Relaxed structures: PbIBr

In PbIBr, every Pb atom was replaced by Sr, Cd or Sn. Each began in the structure of PbIBr, and the atoms and the lattice relaxed within its symmetry.

SrIBr (P4/nmm), unstable to distortion according to a learned potential, relaxed in PBE (VASP):
{"group": "P4/nmm", "origin": 2, "cell": {"a": 5.506, "c": 7.747}, "sites": [["Br", "2a", 0.25, 0.75, 0], ["I", "2b", 0.25, 0.75, 0.5], ["Sr", "2c", 0.25, 0.25, 0.7685]]}

CdIBr (P4/nmm), unstable to distortion according to a learned potential, relaxed in PBE (VASP):
{"group": "P4/nmm", "origin": 2, "cell": {"a": 5.209, "c": 7.324}, "sites": [["Br", "2a", 0.25, 0.75, 0], ["Cd", "2c", 0.25, 0.25, 0.7651], ["I", "2b", 0.25, 0.75, 0.5]]}

SnIBr (P4/nmm), unstable to distortion according to a learned potential, relaxed in PBE (VASP):
{"group": "P4/nmm", "origin": 2, "cell": {"a": 5.392, "c": 7.568}, "sites": [["Br", "2a", 0.25, 0.75, 0], ["I", "2b", 0.25, 0.75, 0.5], ["Sn", "2c", 0.25, 0.25, 0.7644]]}

CdIBr (P4/nmm), held on the lattice of PbIBr, relaxed in PBE (VASP):
{"group": "P4/nmm", "origin": 2, "cell": {"a": 5.462, "c": 7.672}, "sites": [["Br", "2a", 0.25, 0.75, 0], ["Cd", "2c", 0.25, 0.25, 0.7638], ["I", "2b", 0.25, 0.75, 0.5]]}
